Relaxed structures: AgZn with In on 2 of 10 Zn sites

The cell and atoms relaxed within their starting symmetry. The learned potential PET-MAD chose the sites of any additives.

The crystal (Ag10In2Zn8), relaxed in r2SCAN:
{"group": "P-1", "cell": {"a": 7.042, "b": 7.191, "c": 7.264, "alpha": 90.96, "beta": 101.55, "gamma": 113.93}, "sites": [["Ag", "1c", 0, 0.5, 0], ["Ag", "1h", 0.5, 0.5, 0.5], ["Ag", "2i", 0.0001, 0.3264, 0.3902], ["Ag", "2i", 0.0045, 0.903, 0.178], ["Ag", "2i", 0.4925, 0.6952, 0.0835], ["Ag", "2i", 0.4979, 0.8763, 0.7159], ["In", "2i", 0.2508, 0.0927, 0.555], ["Zn", "2i", 0.2447, 0.4806, 0.7508], ["Zn", "2i", 0.2483, 0.3118, 0.1507], ["Zn", "2i", 0.253, 0.8988, 0.949], ["Zn", "2i", 0.2538, 0.7114, 0.3432]]}
